Relaxed structures from a DFT study of Mn on Mo's site beside a vacancy of Se in free-standing monolayer 2H-MoSe2

They can include metastable forms and reference structures, such as a clean host or a free molecule. Learned potentials proposed many of the starting structures, and made any amorphous part.

A slab (MnMo35Se71, charge +2, net moment 3 μB), relaxed in r2SCAN+rVV10:
107
Lattice="19.822 0 0 -9.911 17.1663 0 0 0 19" pbc="T T F"
Se 3.323 1.941 7.848
Se 16.49 1.92 7.836
Se -1.679 4.815 7.823
Se 1.682 4.794 7.846
Se -8.193 16.146 7.763
Se 4.916 16.197 7.85
Se 8.204 16.153 7.795
Se 6.619 1.924 7.887
Se 9.907 1.917 7.9
Se 13.199 1.924 7.883
Se 4.965 4.782 7.909
Se 8.26 4.777 7.912
Se 11.557 4.777 7.911
Se 14.854 4.783 7.901
Se -3.314 7.638 7.906
Se 0.001 7.626 7.908
Se 3.313 7.634 7.907
Se 6.611 7.628 7.913
Se 9.909 7.624 7.913
Se 13.208 7.631 7.909
Se -4.953 10.479 7.903
Se -1.652 10.488 7.901
Se 1.652 10.486 7.904
Se 4.951 10.477 7.905
Se 8.254 10.47 7.901
Se 11.566 10.469 7.899
Se -6.584 13.313 7.868
Se -3.295 13.344 7.891
Se -0.001 13.348 7.897
Se 3.294 13.342 7.893
Se 6.586 13.314 7.87
Se 9.91 13.307 7.857
Se -4.927 16.207 7.86
Se -1.646 16.217 7.892
Se 1.643 16.216 7.892
Se -0.009 1.786 8.159
Mn 9.951 16.786 9.332
Mo 3.31 0.015 9.479
Mo 6.603 0.012 9.541
Mo 13.22 0.011 9.537
Mo 16.479 0.006 9.478
Mo 4.96 2.861 9.549
Mo 14.865 2.863 9.538
Mo -1.705 2.986 9.466
Mo 1.689 2.951 9.491
Mo -0.003 5.672 9.538
Mo 9.911 11.434 9.548
Mo -8.249 14.288 9.498
Mo -4.96 14.305 9.534
Mo 4.96 14.308 9.536
Mo 8.25 14.284 9.501
Mo 9.909 0.008 9.556
Mo 8.258 2.865 9.564
Mo 11.56 2.862 9.561
Mo -3.292 5.719 9.56
Mo 3.294 5.724 9.568
Mo 6.608 5.727 9.574
Mo 9.91 5.723 9.574
Mo 13.213 5.729 9.569
Mo -1.659 8.581 9.561
Mo 1.659 8.578 9.563
Mo 4.958 8.578 9.572
Mo 8.26 8.58 9.573
Mo 11.56 8.578 9.571
Mo 14.86 8.579 9.57
Mo -3.305 11.443 9.56
Mo -0.001 11.442 9.561
Mo 3.305 11.442 9.562
Mo 6.605 11.436 9.557
Mo 13.214 11.436 9.555
Mo -1.653 14.309 9.553
Mo 1.651 14.308 9.553
Se -8.308 16.274 11.098
Se 8.313 16.292 11.071
Se 3.243 1.916 11.165
Se 6.601 1.905 11.215
Se 9.91 1.907 11.223
Se 13.224 1.909 11.208
Se 16.587 1.918 11.157
Se 1.63 4.748 11.222
Se -1.633 4.751 11.229
Se 4.954 4.763 11.218
Se 8.259 4.766 11.232
Se 11.564 4.766 11.229
Se 14.87 4.761 11.211
Se -3.304 7.626 11.223
Se -0.001 7.601 11.2
Se 3.302 7.629 11.23
Se 6.609 7.631 11.237
Se 9.91 7.628 11.236
Se 13.212 7.631 11.235
Se -4.957 10.494 11.223
Se -1.653 10.489 11.221
Se 1.651 10.489 11.222
Se 4.956 10.493 11.226
Se 8.261 10.494 11.222
Se 11.56 10.493 11.221
Se -6.618 13.364 11.193
Se -3.312 13.361 11.208
Se -0.002 13.356 11.215
Se 3.31 13.361 11.208
Se 6.618 13.364 11.197
Se 9.914 13.365 11.175
Se -4.98 16.227 11.176
Se -1.661 16.22 11.208
Se 1.66 16.221 11.206
Se 4.968 16.223 11.184

A slab (MnMo35Se71, charge +2, net moment 1 μB), relaxed in r2SCAN+rVV10:
107
Lattice="19.822 0 0 -9.911 17.1663 0 0 0 19" pbc="T T F"
Se 3.33 1.932 7.832
Se 16.49 1.932 7.833
Se -1.689 4.799 7.839
Se 1.688 4.799 7.839
Se -8.201 16.144 7.775
Se 8.201 16.145 7.777
Se -4.926 16.203 7.849
Se 6.62 1.925 7.876
Se 9.911 1.917 7.888
Se 13.201 1.925 7.878
Se 4.967 4.785 7.897
Se 8.263 4.778 7.899
Se 11.558 4.778 7.9
Se 14.854 4.785 7.898
Se -3.316 7.635 7.897
Se -0.001 7.617 7.904
Se 3.315 7.635 7.896
Se 6.612 7.63 7.899
Se 9.91 7.627 7.901
Se 13.209 7.63 7.9
Se -4.953 10.478 7.893
Se -1.651 10.481 7.894
Se 1.65 10.481 7.894
Se 4.952 10.478 7.893
Se 8.255 10.473 7.888
Se 11.565 10.472 7.888
Se -6.583 13.311 7.855
Se -3.295 13.34 7.881
Se 0 13.346 7.887
Se 3.294 13.341 7.882
Se 6.582 13.312 7.855
Se 9.91 13.313 7.853
Se -1.645 16.216 7.88
Se 1.644 16.216 7.881
Se 4.925 16.204 7.85
Se -0.001 1.8 8.204
Mn 9.912 16.79 9.337
Mo 3.324 0.016 9.473
Mo 6.604 0.012 9.528
Mo 9.91 0.008 9.544
Mo 13.216 0.012 9.53
Mo 16.497 0.016 9.475
Mo 4.961 2.864 9.539
Mo 14.86 2.864 9.541
Mo 1.723 2.962 9.49
Mo 18.097 2.962 9.491
Mo -0.001 5.668 9.536
Mo -3.305 11.44 9.55
Mo 3.303 11.44 9.55
Mo 6.607 11.437 9.545
Mo 9.91 11.435 9.537
Mo 13.214 11.437 9.545
Mo -8.236 14.282 9.492
Mo -4.961 14.303 9.523
Mo -1.653 14.307 9.541
Mo 1.652 14.307 9.541
Mo 4.96 14.303 9.524
Mo 8.236 14.282 9.492
Mo 8.261 2.865 9.551
Mo 11.56 2.865 9.552
Mo -3.302 5.727 9.56
Mo 3.3 5.727 9.559
Mo 6.612 5.729 9.561
Mo 9.91 5.725 9.563
Mo 13.209 5.729 9.563
Mo -1.659 8.574 9.555
Mo 1.658 8.574 9.555
Mo 4.961 8.58 9.56
Mo 8.259 8.582 9.56
Mo 11.561 8.581 9.56
Mo 14.86 8.58 9.561
Mo -0.001 11.439 9.55
Se -8.305 16.268 11.083
Se 8.305 16.269 11.083
Se 3.262 1.909 11.163
Se 6.606 1.907 11.201
Se 9.91 1.907 11.211
Se 13.215 1.907 11.203
Se 16.559 1.909 11.165
Se -1.645 4.753 11.221
Se 1.644 4.752 11.22
Se 4.96 4.766 11.207
Se 8.261 4.767 11.219
Se 11.559 4.767 11.22
Se 14.86 4.767 11.209
Se -3.309 7.633 11.221
Se -0.001 7.6 11.197
Se 3.307 7.633 11.22
Se 6.611 7.633 11.224
Se 9.91 7.631 11.223
Se 13.209 7.633 11.225
Se -4.958 10.495 11.213
Se -1.652 10.487 11.211
Se 1.651 10.487 11.211
Se 4.957 10.495 11.212
Se 8.262 10.496 11.21
Se 11.559 10.496 11.21
Se -6.613 13.359 11.188
Se -3.311 13.359 11.196
Se -0.001 13.355 11.202
Se 3.31 13.359 11.196
Se 6.612 13.359 11.189
Se 9.911 13.368 11.162
Se -4.973 16.223 11.167
Se -1.659 16.218 11.195
Se 1.657 16.218 11.196
Se 4.972 16.223 11.169

A slab (MnMo35Se71, charge +2, net moment 5 μB), relaxed in r2SCAN+rVV10:
107
Lattice="19.822 0 0 -9.911 17.1663 0 0 0 19" pbc="T T F"
Se 3.332 1.915 7.832
Se 16.489 1.915 7.837
Se -1.681 4.809 7.83
Se 1.679 4.808 7.829
Se 9.91 13.31 7.845
Se -8.173 16.143 7.771
Se 8.169 16.143 7.772
Se -4.906 16.194 7.836
Se 4.904 16.195 7.839
Se 6.62 1.925 7.872
Se 9.911 1.917 7.88
Se 13.202 1.925 7.876
Se 4.963 4.787 7.886
Se 8.263 4.777 7.892
Se 11.559 4.777 7.894
Se 14.858 4.787 7.89
Se -3.314 7.636 7.896
Se -0.001 7.627 7.9
Se 3.311 7.636 7.893
Se 6.61 7.631 7.892
Se 9.911 7.626 7.892
Se 13.211 7.63 7.894
Se -4.95 10.477 7.889
Se -1.651 10.486 7.891
Se 1.649 10.486 7.891
Se 4.949 10.478 7.887
Se 8.254 10.471 7.884
Se 11.567 10.47 7.884
Se -6.581 13.308 7.855
Se -3.293 13.339 7.881
Se 0 13.347 7.884
Se 3.292 13.34 7.882
Se 6.578 13.308 7.855
Se -1.641 16.215 7.879
Se 1.641 16.215 7.88
Se -0.003 1.775 8.209
Mn 9.909 16.712 9.322
Mo 3.367 0.005 9.47
Mo 6.607 0.008 9.525
Mo 9.91 0.012 9.541
Mo 13.214 0.008 9.528
Mo 16.453 0.004 9.474
Mo 4.957 2.87 9.529
Mo 8.263 2.864 9.544
Mo 11.557 2.864 9.546
Mo 14.864 2.87 9.534
Mo -1.714 2.986 9.483
Mo 1.713 2.983 9.48
Mo -0.001 5.683 9.537
Mo -3.305 11.439 9.548
Mo -0.001 11.443 9.549
Mo 3.303 11.439 9.548
Mo 6.602 11.432 9.542
Mo 9.91 11.435 9.533
Mo 13.218 11.432 9.542
Mo -8.24 14.276 9.488
Mo -4.958 14.306 9.523
Mo -1.65 14.307 9.541
Mo 1.648 14.307 9.541
Mo 4.957 14.305 9.524
Mo 8.238 14.275 9.489
Mo -3.299 5.725 9.557
Mo 3.297 5.724 9.553
Mo 6.608 5.728 9.553
Mo 9.91 5.726 9.555
Mo 13.213 5.728 9.556
Mo -1.658 8.58 9.553
Mo 1.656 8.58 9.552
Mo 4.96 8.581 9.555
Mo 8.261 8.578 9.553
Mo 11.56 8.578 9.554
Mo 14.86 8.582 9.557
Se -8.29 16.277 11.069
Se 8.289 16.275 11.071
Se 3.26 1.908 11.151
Se 6.602 1.911 11.192
Se 9.909 1.91 11.209
Se 13.217 1.911 11.196
Se 16.562 1.908 11.155
Se -1.64 4.76 11.229
Se 1.639 4.758 11.226
Se 4.957 4.767 11.201
Se 8.26 4.768 11.21
Se 11.559 4.768 11.212
Se 14.863 4.768 11.205
Se -3.307 7.632 11.215
Se 0 7.611 11.196
Se 3.306 7.631 11.213
Se 6.611 7.631 11.217
Se 9.91 7.628 11.217
Se 13.209 7.632 11.219
Se -4.957 10.493 11.212
Se -1.652 10.49 11.211
Se 1.651 10.49 11.21
Se 4.955 10.491 11.211
Se 8.261 10.491 11.204
Se 11.559 10.491 11.205
Se -6.613 13.356 11.184
Se -3.309 13.357 11.195
Se -0.001 13.356 11.205
Se 3.307 13.356 11.196
Se 6.612 13.355 11.185
Se 9.911 13.364 11.162
Se -4.955 16.216 11.177
Se -1.656 16.22 11.194
Se 1.653 16.22 11.196
Se 4.953 16.215 11.18

A slab (MnMo35Se71, net moment 1 μB), relaxed in r2SCAN+rVV10:
107
Lattice="19.822 0 0 -9.911 17.1663 0 0 0 19" pbc="T T F"
Se 3.313 1.93 7.817
Se 16.523 1.925 7.823
Se -1.656 4.771 7.809
Se 1.665 4.767 7.812
Se -8.263 16.198 7.803
Se -4.946 16.213 7.846
Se 8.238 16.181 7.793
Se 0.007 1.803 7.885
Se 6.612 1.916 7.871
Se 9.913 1.913 7.889
Se 13.214 1.914 7.876
Se 4.96 4.775 7.877
Se 8.261 4.771 7.892
Se 11.565 4.77 7.894
Se 14.867 4.77 7.879
Se -3.307 7.626 7.878
Se 0.001 7.633 7.866
Se 3.306 7.625 7.876
Se 6.609 7.628 7.889
Se 9.913 7.626 7.895
Se 13.215 7.627 7.89
Se -4.956 10.486 7.886
Se -1.654 10.491 7.877
Se 1.651 10.491 7.877
Se 4.952 10.482 7.884
Se 8.257 10.482 7.882
Se 11.566 10.483 7.883
Se -6.598 13.341 7.856
Se 3.295 13.348 7.875
Se 6.587 13.331 7.852
Se 9.91 13.335 7.851
Se -3.303 13.351 7.876
Se -0.003 13.353 7.88
Se -1.649 16.217 7.877
Se 1.647 16.217 7.879
Se 4.939 16.209 7.852
Mn 9.882 17.014 9.338
Mo -1.605 2.888 9.434
Mo 1.617 2.884 9.428
Mo 3.303 0.036 9.468
Mo 6.599 0.005 9.523
Mo 9.91 0.002 9.54
Mo 13.22 0.005 9.527
Mo 16.522 0.013 9.476
Mo 4.944 2.863 9.517
Mo 8.254 2.861 9.544
Mo 11.571 2.86 9.546
Mo 14.886 2.857 9.52
Mo -3.282 5.705 9.523
Mo 0.003 5.689 9.492
Mo 3.283 5.707 9.524
Mo 6.604 5.724 9.545
Mo 13.223 5.72 9.547
Mo -4.952 8.577 9.544
Mo -1.652 8.578 9.529
Mo 1.653 8.578 9.529
Mo 4.951 8.575 9.542
Mo 8.258 8.583 9.548
Mo 11.566 8.583 9.549
Mo -3.305 11.446 9.537
Mo -0.002 11.443 9.535
Mo 3.301 11.443 9.536
Mo 6.606 11.446 9.535
Mo 9.91 11.446 9.53
Mo -6.61 11.452 9.536
Mo -8.255 14.313 9.491
Mo -4.966 14.313 9.52
Mo -1.656 14.31 9.534
Mo 1.651 14.308 9.535
Mo 4.958 14.306 9.52
Mo 8.243 14.301 9.488
Mo 9.913 5.72 9.552
Se 3.21 1.929 11.134
Se 16.624 1.912 11.134
Se -8.357 16.33 11.055
Se 8.332 16.295 11.066
Se 6.583 1.906 11.188
Se 9.911 1.907 11.2
Se 13.242 1.905 11.191
Se -1.593 4.705 11.164
Se 1.599 4.704 11.163
Se 4.936 4.758 11.185
Se 8.253 4.766 11.205
Se 11.572 4.765 11.206
Se 14.892 4.755 11.187
Se -3.289 7.608 11.189
Se 0.001 7.597 11.165
Se 3.289 7.608 11.19
Se 6.602 7.628 11.204
Se 9.912 7.631 11.207
Se 13.222 7.627 11.205
Se -4.957 10.495 11.195
Se -1.652 10.484 11.191
Se 1.649 10.483 11.191
Se 4.953 10.491 11.194
Se 8.26 10.5 11.196
Se 11.561 10.502 11.196
Se -6.625 13.382 11.179
Se -3.316 13.362 11.186
Se -0.003 13.353 11.191
Se 3.309 13.357 11.187
Se 6.616 13.371 11.179
Se 9.908 13.384 11.158
Se -4.994 16.235 11.161
Se -1.665 16.219 11.189
Se 1.659 16.217 11.191
Se 4.984 16.225 11.164

A slab (MnMo35Se71, net moment 3 μB), relaxed in r2SCAN+rVV10:
107
Lattice="19.822 0 0 -9.911 17.1663 0 0 0 19" pbc="T T F"
Se 3.345 1.928 7.815
Se 16.476 1.928 7.814
Se -1.673 4.782 7.839
Se 1.672 4.781 7.839
Se -8.202 16.154 7.78
Se -4.923 16.202 7.846
Se 4.922 16.201 7.846
Se 8.201 16.154 7.78
Se 6.623 1.918 7.875
Se 9.911 1.914 7.891
Se 13.198 1.918 7.874
Se 4.965 4.785 7.893
Se 8.262 4.778 7.9
Se 11.559 4.778 7.9
Se 14.856 4.785 7.892
Se -3.308 7.632 7.895
Se 0 7.622 7.895
Se 3.307 7.631 7.895
Se 6.609 7.634 7.903
Se 9.91 7.633 7.908
Se 13.212 7.634 7.903
Se -4.95 10.479 7.898
Se -1.65 10.482 7.894
Se 1.649 10.482 7.894
Se 4.949 10.479 7.898
Se 8.256 10.484 7.894
Se 11.565 10.484 7.894
Se -6.576 13.318 7.856
Se -3.291 13.339 7.883
Se 0 13.343 7.888
Se 3.29 13.339 7.883
Se 6.575 13.318 7.856
Se 9.911 13.338 7.868
Se -1.642 16.21 7.878
Se 1.641 16.21 7.878
Se 0 1.76 8.105
Mn 9.911 16.81 9.333
Mo 3.339 0.035 9.467
Mo 6.612 0.002 9.525
Mo 9.911 0 9.542
Mo 13.209 0.002 9.525
Mo 16.482 0.035 9.466
Mo 1.703 2.901 9.455
Mo 4.961 2.862 9.526
Mo 8.259 2.864 9.548
Mo 11.562 2.865 9.548
Mo 14.86 2.862 9.525
Mo 18.118 2.901 9.454
Mo -3.292 5.721 9.547
Mo -0.001 5.685 9.528
Mo 3.291 5.721 9.548
Mo -6.603 11.444 9.548
Mo 6.602 11.444 9.548
Mo 9.91 11.447 9.541
Mo -8.213 14.298 9.494
Mo -4.953 14.301 9.524
Mo -1.65 14.305 9.541
Mo 1.649 14.305 9.541
Mo 4.952 14.301 9.524
Mo 8.212 14.299 9.494
Mo 6.61 5.729 9.558
Mo 9.911 5.725 9.562
Mo 13.211 5.729 9.558
Mo -4.954 8.578 9.56
Mo -1.655 8.576 9.551
Mo 1.654 8.576 9.552
Mo 4.953 8.578 9.56
Mo 8.257 8.588 9.562
Mo 11.564 8.588 9.562
Mo -3.299 11.44 9.551
Mo 0 11.438 9.551
Mo 3.298 11.44 9.551
Se -8.307 16.291 11.068
Se 8.306 16.29 11.067
Se 3.259 1.916 11.156
Se 6.6 1.903 11.192
Se 9.911 1.905 11.204
Se 13.222 1.903 11.192
Se 16.563 1.916 11.155
Se -1.629 4.718 11.19
Se 1.628 4.718 11.19
Se 4.949 4.76 11.196
Se 8.257 4.766 11.215
Se 11.564 4.766 11.215
Se 14.872 4.76 11.196
Se -3.298 7.618 11.213
Se -0.001 7.597 11.192
Se 3.297 7.618 11.213
Se 6.606 7.632 11.22
Se 9.91 7.634 11.219
Se 13.215 7.632 11.22
Se -4.953 10.493 11.21
Se -1.65 10.484 11.21
Se 1.649 10.484 11.21
Se 4.952 10.493 11.21
Se 8.261 10.506 11.209
Se 11.56 10.506 11.209
Se -6.605 13.368 11.192
Se -3.307 13.359 11.196
Se 0 13.353 11.201
Se 3.306 13.359 11.196
Se 6.604 13.368 11.192
Se 9.911 13.396 11.152
Se -4.973 16.227 11.163
Se -1.658 16.216 11.195
Se 1.657 16.216 11.195
Se 4.972 16.227 11.162

A slab (MnMo35Se71, net moment 5 μB), relaxed in r2SCAN+rVV10:
107
Lattice="19.822 0 0 -9.911 17.1663 0 0 0 19" pbc="T T F"
Se 3.343 1.916 7.837
Se 16.447 1.915 7.828
Se -1.664 4.852 7.806
Se -8.165 16.136 7.767
Se 8.206 16.179 7.825
Se 6.621 1.914 7.891
Se 9.904 1.91 7.907
Se 13.182 1.913 7.894
Se 1.663 4.771 7.873
Se 4.956 4.778 7.913
Se 8.256 4.774 7.913
Se 11.552 4.774 7.911
Se 14.851 4.79 7.899
Se 0.007 7.632 7.915
Se 3.305 7.629 7.912
Se 6.604 7.63 7.916
Se 9.905 7.63 7.916
Se 13.208 7.635 7.909
Se -3.312 7.657 7.898
Se -4.947 10.486 7.906
Se -1.644 10.491 7.906
Se 1.653 10.487 7.912
Se 4.95 10.48 7.913
Se 8.253 10.482 7.907
Se 11.566 10.48 7.903
Se -6.569 13.311 7.87
Se -3.285 13.34 7.897
Se 0.004 13.346 7.906
Se 3.294 13.34 7.905
Se 6.586 13.326 7.877
Se 9.913 13.329 7.872
Se -4.911 16.197 7.864
Se -1.638 16.208 7.897
Se 1.639 16.209 7.901
Se 4.908 16.194 7.862
Se -0.038 1.762 8.207
Mn 9.997 16.757 9.341
Mo 3.348 0.019 9.486
Mo 6.618 -0.001 9.544
Mo 16.44 0.015 9.502
Mo 1.726 2.881 9.49
Mo 4.961 2.851 9.546
Mo 14.845 2.863 9.538
Mo 18.022 3.008 9.46
Mo -3.299 5.746 9.542
Mo -0.01 5.697 9.546
Mo -8.218 14.284 9.503
Mo -4.946 14.297 9.539
Mo 4.956 14.306 9.545
Mo 8.239 14.29 9.512
Mo 9.909 0 9.562
Mo 13.205 -0.001 9.55
Mo 8.256 2.862 9.564
Mo 11.551 2.862 9.565
Mo 3.287 5.723 9.567
Mo 6.606 5.725 9.572
Mo 9.905 5.724 9.572
Mo 13.206 5.73 9.564
Mo -4.959 8.588 9.566
Mo -1.655 8.588 9.562
Mo 1.659 8.583 9.57
Mo 4.953 8.578 9.575
Mo 8.255 8.585 9.572
Mo 11.56 8.585 9.569
Mo -6.6 11.438 9.558
Mo -3.297 11.443 9.563
Mo 0.003 11.442 9.568
Mo 3.303 11.441 9.569
Mo 6.603 11.445 9.563
Mo 9.914 11.443 9.551
Mo -1.646 14.305 9.56
Mo 1.65 14.305 9.563
Se -8.283 16.266 11.101
Se 8.325 16.316 11.069
Se 3.274 1.901 11.189
Se 6.602 1.9 11.212
Se 9.905 1.906 11.223
Se 13.213 1.909 11.212
Se 16.542 1.899 11.177
Se 1.624 4.716 11.208
Se -1.654 4.762 11.223
Se 4.945 4.757 11.21
Se 8.254 4.766 11.228
Se 11.56 4.769 11.225
Se 14.871 4.772 11.2
Se -3.305 7.633 11.219
Se 0 7.611 11.207
Se 3.298 7.62 11.232
Se 6.606 7.629 11.233
Se 9.908 7.632 11.229
Se 13.212 7.632 11.226
Se -4.953 10.495 11.222
Se -1.649 10.489 11.225
Se 1.652 10.489 11.229
Se 4.956 10.492 11.227
Se 8.263 10.501 11.22
Se 11.562 10.499 11.218
Se -6.603 13.359 11.201
Se -3.303 13.355 11.213
Se 0.001 13.353 11.222
Se 3.31 13.356 11.215
Se 6.618 13.371 11.206
Se 9.92 13.381 11.172
Se -4.962 16.218 11.183
Se -1.655 16.213 11.216
Se 1.652 16.215 11.218
Se 4.954 16.212 11.203

A slab (MnMo35Se71, charge +1, net moment 2 μB), relaxed in r2SCAN+rVV10:
107
Lattice="19.822 0 0 -9.911 17.1663 0 0 0 19" pbc="T T F"
Se 3.323 1.938 7.828
Se 16.498 1.938 7.832
Se -1.679 4.786 7.828
Se 1.677 4.786 7.827
Se -8.219 16.153 7.779
Se 8.217 16.154 7.781
Se 6.617 1.921 7.876
Se 9.911 1.916 7.895
Se 13.205 1.921 7.88
Se 4.965 4.78 7.893
Se 8.262 4.775 7.901
Se 11.56 4.775 7.902
Se 14.856 4.78 7.896
Se -3.312 7.631 7.891
Se -0.001 7.625 7.887
Se 3.311 7.632 7.89
Se 6.61 7.629 7.898
Se 9.911 7.626 7.904
Se 13.211 7.628 7.9
Se -4.953 10.479 7.893
Se -1.652 10.486 7.887
Se 1.651 10.487 7.887
Se 4.952 10.48 7.893
Se 8.256 10.475 7.889
Se 11.565 10.474 7.889
Se -6.584 13.318 7.855
Se -3.296 13.345 7.879
Se 0 13.35 7.886
Se 3.296 13.346 7.881
Se 6.583 13.319 7.857
Se 9.91 13.32 7.857
Se -4.935 16.209 7.851
Se -1.646 16.217 7.881
Se 1.646 16.217 7.883
Se 4.934 16.209 7.854
Se -0.002 1.784 8.093
Mn 9.91 16.846 9.334
Mo 3.306 0.026 9.469
Mo 6.603 0.009 9.528
Mo 9.911 0.004 9.545
Mo 13.218 0.009 9.531
Mo 16.515 0.025 9.473
Mo -1.676 2.933 9.466
Mo 1.676 2.933 9.464
Mo 4.955 2.861 9.531
Mo 14.867 2.861 9.536
Mo -3.291 5.72 9.549
Mo -0.001 5.676 9.516
Mo 3.289 5.72 9.546
Mo -1.657 8.577 9.544
Mo 1.656 8.577 9.544
Mo -3.303 11.443 9.545
Mo 0 11.441 9.545
Mo 3.302 11.443 9.546
Mo 6.607 11.441 9.544
Mo 9.91 11.437 9.537
Mo 13.214 11.441 9.543
Mo -8.236 14.29 9.492
Mo -4.962 14.305 9.522
Mo -1.654 14.309 9.54
Mo 1.653 14.309 9.541
Mo 4.961 14.305 9.525
Mo 8.235 14.291 9.493
Mo 8.256 2.864 9.552
Mo 11.565 2.864 9.554
Mo 6.608 5.727 9.558
Mo 9.91 5.722 9.563
Mo 13.213 5.727 9.561
Mo 4.956 8.578 9.555
Mo 8.257 8.582 9.559
Mo 11.563 8.582 9.56
Mo 14.865 8.578 9.557
Se -8.32 16.282 11.076
Se 8.32 16.281 11.078
Se 3.234 1.92 11.151
Se 6.595 1.905 11.199
Se 9.91 1.906 11.209
Se 13.226 1.905 11.203
Se 16.588 1.92 11.154
Se -1.622 4.736 11.198
Se 1.622 4.735 11.197
Se 4.947 4.761 11.2
Se 8.256 4.766 11.218
Se 11.564 4.766 11.22
Se 14.874 4.762 11.203
Se -3.299 7.623 11.21
Se 0 7.597 11.181
Se 3.298 7.622 11.209
Se 6.605 7.631 11.22
Se 9.91 7.631 11.22
Se 13.215 7.631 11.221
Se -4.955 10.494 11.207
Se -1.651 10.486 11.203
Se 1.65 10.486 11.203
Se 4.954 10.493 11.207
Se 8.261 10.498 11.208
Se 11.56 10.498 11.208
Se -6.614 13.365 11.186
Se -3.312 13.36 11.193
Se -0.001 13.355 11.198
Se 3.311 13.36 11.194
Se 6.613 13.365 11.188
Se 9.911 13.375 11.159
Se -4.986 16.23 11.162
Se -1.662 16.218 11.195
Se 1.66 16.218 11.197
Se 4.985 16.229 11.165

A slab (MnMo35Se71, charge +1, net moment 4 μB), relaxed in r2SCAN+rVV10:
107
Lattice="19.822 0 0 -9.911 17.1663 0 0 0 19" pbc="T T F"
Se 3.332 1.93 7.843
Se 16.482 1.924 7.842
Se -1.68 4.806 7.836
Se -8.178 16.136 7.763
Se 4.908 16.197 7.847
Se 8.196 16.161 7.798
Se 6.619 1.92 7.888
Se 9.907 1.916 7.903
Se 13.197 1.925 7.89
Se 1.671 4.785 7.853
Se 4.962 4.782 7.908
Se 8.259 4.777 7.914
Se 11.556 4.778 7.916
Se 14.854 4.789 7.905
Se -3.312 7.636 7.914
Se 0.001 7.627 7.911
Se 3.309 7.634 7.907
Se 6.608 7.63 7.915
Se 9.908 7.627 7.918
Se 13.21 7.632 7.916
Se -4.949 10.477 7.91
Se -1.649 10.485 7.908
Se 1.651 10.486 7.907
Se 4.951 10.479 7.907
Se 8.255 10.474 7.905
Se 11.567 10.472 7.905
Se -6.575 13.309 7.87
Se -3.29 13.34 7.896
Se 0.001 13.346 7.901
Se 3.294 13.341 7.896
Se 6.586 13.318 7.87
Se 9.914 13.315 7.863
Se -4.92 16.202 7.86
Se -1.643 16.213 7.894
Se 1.64 16.215 7.894
Se -0.01 1.755 8.165
Mn 9.967 16.751 9.331
Mo 3.331 0.021 9.481
Mo 6.61 0.006 9.541
Mo 13.215 0.007 9.539
Mo 16.458 0.009 9.479
Mo 1.692 2.924 9.484
Mo 4.96 2.861 9.544
Mo 14.859 2.871 9.543
Mo -1.7 2.969 9.474
Mo -0.004 5.683 9.543
Mo -8.232 14.284 9.499
Mo -4.953 14.302 9.537
Mo 4.959 14.311 9.535
Mo 8.245 14.288 9.501
Mo 9.909 0.006 9.557
Mo 8.256 2.864 9.564
Mo 11.557 2.864 9.564
Mo -3.297 5.721 9.567
Mo 3.288 5.725 9.564
Mo 6.607 5.728 9.573
Mo 9.907 5.724 9.577
Mo 13.212 5.729 9.574
Mo -1.655 8.58 9.568
Mo 1.658 8.579 9.565
Mo 4.955 8.579 9.573
Mo 8.257 8.582 9.575
Mo 11.56 8.581 9.576
Mo 14.863 8.58 9.576
Mo -6.604 11.435 9.56
Mo -3.3 11.441 9.565
Mo 0.001 11.442 9.565
Mo 3.305 11.441 9.563
Mo 6.604 11.44 9.559
Mo 9.912 11.439 9.551
Mo -1.649 14.307 9.556
Mo 1.651 14.308 9.555
Se -8.298 16.27 11.093
Se 8.308 16.303 11.065
Se 3.251 1.915 11.17
Se 6.598 1.904 11.211
Se 9.907 1.907 11.223
Se 13.22 1.908 11.208
Se 16.57 1.911 11.155
Se -1.631 4.746 11.228
Se 1.63 4.733 11.216
Se 4.947 4.76 11.212
Se 8.254 4.766 11.232
Se 11.56 4.766 11.231
Se 14.868 4.764 11.218
Se -3.302 7.625 11.229
Se 0.002 7.603 11.206
Se 3.299 7.623 11.229
Se 6.605 7.631 11.236
Se 9.908 7.63 11.236
Se 13.211 7.631 11.237
Se -4.954 10.494 11.227
Se -1.649 10.488 11.226
Se 1.653 10.488 11.223
Se 4.956 10.494 11.225
Se 8.261 10.499 11.222
Se 11.56 10.497 11.223
Se -6.61 13.362 11.199
Se -3.307 13.36 11.211
Se 0.002 13.356 11.217
Se 3.312 13.36 11.208
Se 6.618 13.37 11.196
Se 9.916 13.376 11.173
Se -4.973 16.226 11.179
Se -1.658 16.218 11.21
Se 1.657 16.219 11.208
Se 4.962 16.221 11.188
